Relaxed structures from a DFT study of B substituting for Si at the Σ11 (113)[1-10] symmetric tilt grain boundary in fluorite CoSi2

They can include metastable forms and reference structures, such as a clean host or a free molecule. Learned potentials proposed many of the starting structures, and made any amorphous part.

A bicrystal and its third vector (BCo60Si119), relaxed in r2SCAN:
180
Lattice="9.3966 6.233 0.0018 -5.638 6.233 0.0013 0.0007 0.0057 24.1139" pbc="T T T"
Si -1.751 3.023 0.035
Si 1.755 2.993 0.039
Si 3.633 9.225 0.039
Si 0.127 9.257 0.039
Si -3.772 4.715 1.103
Si 3.745 4.715 1.105
Si 0.014 4.778 1.132
Si 1.893 11.01 1.136
Si -1.888 6.438 1.385
Si 5.629 6.438 1.384
Si 0.011 0.149 1.489
Si 1.889 6.382 1.493
Co -1.871 4.105 2.029
Co 5.646 4.106 2.033
Co 1.871 4.041 2.055
Co 3.75 10.273 2.055
Si 1.884 1.763 2.291
Si -0.002 8.029 2.289
Si 3.763 7.995 2.293
Si 7.517 8.028 2.288
Si -0.011 3.488 3.291
Si 3.77 3.486 3.278
Si 1.868 9.723 3.296
Si 5.65 9.716 3.275
Co -0.001 1.21 3.482
Co -1.874 7.438 3.456
Co 1.876 7.445 3.486
Co 5.645 7.437 3.455
Si 1.877 5.191 4.05
Si 3.756 11.423 4.047
Si -1.877 5.197 4.051
Si 5.639 5.198 4.056
Si -3.75 6.874 4.726
Si 3.766 6.876 4.725
Si 7.515 6.889 4.749
Si -0.005 6.89 4.751
Co -3.757 4.622 5.245
Co 0 4.635 5.26
Co 3.758 4.626 5.252
Co 1.878 10.868 5.266
Si -1.876 8.554 5.549
Si 5.645 8.552 5.549
Si -0.004 2.328 5.552
Si 1.869 8.561 5.559
Si 1.879 4.047 6.441
Si -1.879 4.059 6.44
Si 5.636 4.059 6.444
Si 3.762 10.287 6.432
Co 1.88 1.741 6.724
Co 3.756 7.975 6.726
Co -0.009 7.993 6.773
Co 7.521 7.994 6.771
Si -3.761 5.734 7.234
Si 3.744 5.733 7.249
Si 0.007 5.737 7.254
Si 7.528 5.738 7.26
Si 5.633 7.422 7.949
Si 0.012 1.192 7.955
Si -1.893 7.423 7.963
Si 1.881 7.42 7.952
Co -1.879 5.192 8.498
Co 1.875 5.167 8.513
Co 5.63 5.185 8.505
Co 3.776 11.42 8.506
Si 1.883 2.833 8.694
Si -1.855 2.903 8.741
Si -0.036 9.132 8.744
Si 3.766 9.1 8.669
Si -3.669 4.601 9.689
Si -0.094 4.646 9.711
Si 3.832 4.595 9.7
Si 1.819 10.884 9.68
Co 0.089 2.34 10.003
Co -1.983 8.507 10.029
Co 5.626 8.524 9.995
Co 1.894 8.582 9.982
Si 0.122 0.122 10.485
Si 1.85 6.294 10.483
Si -1.973 6.234 10.582
Si 5.654 6.163 10.596
Co 1.876 4.003 10.772
Co 3.761 10.27 10.753
B 1.863 1.632 10.92
Si 3.756 7.803 10.925
Si -0.029 7.948 10.923
Si 7.559 7.935 10.916
Co -3.818 5.593 12.013
Co 3.702 5.602 12.026
Co 0.063 5.663 11.98
Co 7.608 5.67 11.985
Si 3.636 3.227 12.083
Si 0.104 3.262 12.083
Si 2.006 9.494 12.093
Si 5.526 9.463 12.086
Si 1.866 1.537 12.974
Si 7.537 7.773 13.149
Si 3.746 7.709 13.186
Si 0.008 7.771 13.153
Si -1.897 6.069 13.415
Si 5.654 6.051 13.424
Si 1.867 6.103 13.528
Si 3.777 12.359 13.53
Co 0.029 2.211 14.071
Co -1.909 8.378 14.052
Co 1.882 8.445 14.102
Co 5.636 8.384 14.076
Si -3.757 4.467 14.315
Si -0.011 4.498 14.315
Si 3.76 4.457 14.321
Si 1.884 10.734 14.325
Si 1.89 2.747 15.303
Si -1.876 2.772 15.306
Si -0.024 9.002 15.31
Si 3.771 9.002 15.33
Co 1.88 5.036 15.517
Co 5.633 5.047 15.489
Co -1.887 5.051 15.483
Co 3.766 11.279 15.518
Si 0.011 1.065 16.066
Si -1.886 7.29 16.076
Si 1.881 7.291 16.087
Si 5.64 7.288 16.091
Si -3.752 5.598 16.778
Si -0.01 5.61 16.753
Si 3.762 5.596 16.778
Si 7.512 5.612 16.757
Co 1.883 1.618 17.293
Co -0.006 7.86 17.282
Co 3.761 7.851 17.296
Co 7.523 7.863 17.279
Si -1.883 3.935 17.577
Si 1.886 3.921 17.58
Si 5.635 3.933 17.582
Si 3.767 10.159 17.589
Si 0.002 2.202 18.46
Si -1.879 8.429 18.475
Si 1.876 8.435 18.464
Si 5.643 8.428 18.474
Co -3.755 4.494 18.799
Co 0.001 4.511 18.756
Co 3.761 4.493 18.8
Co 1.881 10.744 18.76
Si -3.763 6.749 19.286
Si 3.753 6.748 19.286
Si 0.009 6.752 19.277
Si 7.529 6.753 19.274
Si -1.87 5.063 19.987
Si 1.875 5.063 19.982
Si 5.646 5.063 19.988
Si 3.755 11.296 19.985
Co 0.001 1.079 20.536
Co -1.875 7.3 20.538
Co 1.879 7.312 20.54
Co 5.643 7.3 20.536
Si -0.005 3.395 20.703
Si 1.874 9.627 20.707
Si 3.767 3.357 20.772
Si 5.646 9.59 20.772
Si 1.952 1.631 21.71
Si -0.077 7.886 21.731
Si 3.831 7.864 21.71
Si 7.441 7.886 21.729
Co 1.85 3.914 22.028
Co -1.851 3.966 22.042
Co 5.666 3.966 22.044
Co 3.73 10.147 22.028
Si 1.905 6.193 22.516
Si 3.785 12.426 22.517
Si -1.889 6.335 22.64
Si 5.629 6.335 22.638
Co 0 2.234 22.804
Co 1.878 8.468 22.807
Si -3.763 4.533 22.985
Si 3.753 4.533 22.987
Si 0.002 4.702 22.981
Si 1.881 10.934 22.985
Co -3.831 6.833 24.042
Co 3.686 6.833 24.041
Co 0.062 6.894 24.091
Co 7.579 6.893 24.09

A bicrystal and its third vector (BCo30Si59), relaxed in r2SCAN:
90
Lattice="7.5173 0 0.0004 1.8793 6.233 0.0033 0.0012 0.0123 24.0615" pbc="T T T"
Si 1.754 2.987 0.043
Si 5.765 3.018 0.041
Si 3.743 4.708 1.109
Si 7.53 4.772 1.139
Si 3.748 0.199 1.387
Si 7.526 0.143 1.496
Co 5.645 4.099 2.035
Co 1.869 4.034 2.059
Si 1.882 1.757 2.296
Si 5.636 1.79 2.293
Si 3.769 3.479 3.281
Si 7.505 3.485 3.299
Co 3.763 1.199 3.457
Co 7.514 1.206 3.488
Si 1.877 5.186 4.052
Si 5.64 5.192 4.059
Si 1.886 0.635 4.729
Si 5.633 0.652 4.755
Co 3.758 4.618 5.252
Co 7.518 4.632 5.268
Si 3.763 2.315 5.552
Si 7.51 2.325 5.561
Si 1.88 4.044 6.447
Si 5.638 4.055 6.444
Co 1.878 1.735 6.728
Co 5.636 1.757 6.775
Si 3.75 5.728 7.243
Si 7.53 5.733 7.266
Si 3.748 1.186 7.955
Si 7.525 1.184 7.956
Co 1.892 5.174 8.518
Co 5.635 5.188 8.5
Si 1.884 2.829 8.696
Si 5.633 2.903 8.744
Si 3.844 4.599 9.695
Si 7.436 4.673 9.712
Co 3.674 2.279 10.011
Co 7.588 2.347 9.989
Si 0.108 0.121 10.483
Si 3.676 0.008 10.569
Co 1.877 4.009 10.753
B 1.861 1.682 10.894
Si 5.644 1.698 10.887
Co 3.703 5.601 11.985
Co 7.6 5.677 11.958
Si 3.656 3.237 12.053
Si 7.62 3.271 12.057
Si 1.869 1.549 12.943
Si 5.654 1.546 13.118
Si 5.629 6.08 13.376
Si 1.898 6.133 13.488
Co 3.737 2.157 14.014
Co 7.543 2.217 14.039
Si 3.761 4.474 14.274
Si 7.517 4.514 14.27
Si 1.892 2.757 15.261
Si 5.63 2.78 15.261
Co 5.633 5.058 15.438
Co 1.886 5.046 15.471
Si 3.754 1.063 16.031
Si 7.527 1.066 16.025
Si 3.766 5.604 16.73
Si 7.512 5.62 16.705
Co 1.883 1.622 17.248
Co 5.639 1.636 17.229
Si 1.888 3.926 17.534
Si 5.635 3.941 17.533
Si 3.763 2.204 18.423
Si 7.518 2.21 18.412
Co 7.519 4.518 18.709
Co 3.762 4.501 18.752
Si 1.873 0.523 19.238
Si 5.647 0.527 19.224
Si 1.875 5.07 19.933
Si 5.647 5.071 19.938
Co 3.763 1.074 20.488
Co 7.517 1.087 20.49
Si 3.766 3.364 20.722
Si 7.511 3.402 20.655
Si 1.952 1.637 21.662
Si 5.56 1.66 21.68
Co 1.849 3.92 21.979
Co 5.666 3.973 21.995
Si 1.904 6.2 22.465
Si 3.749 0.108 22.588
Co 7.516 2.241 22.757
Si 3.753 4.539 22.937
Si 7.519 4.708 22.934
Co 1.807 0.606 23.991
Co 5.701 0.666 24.04
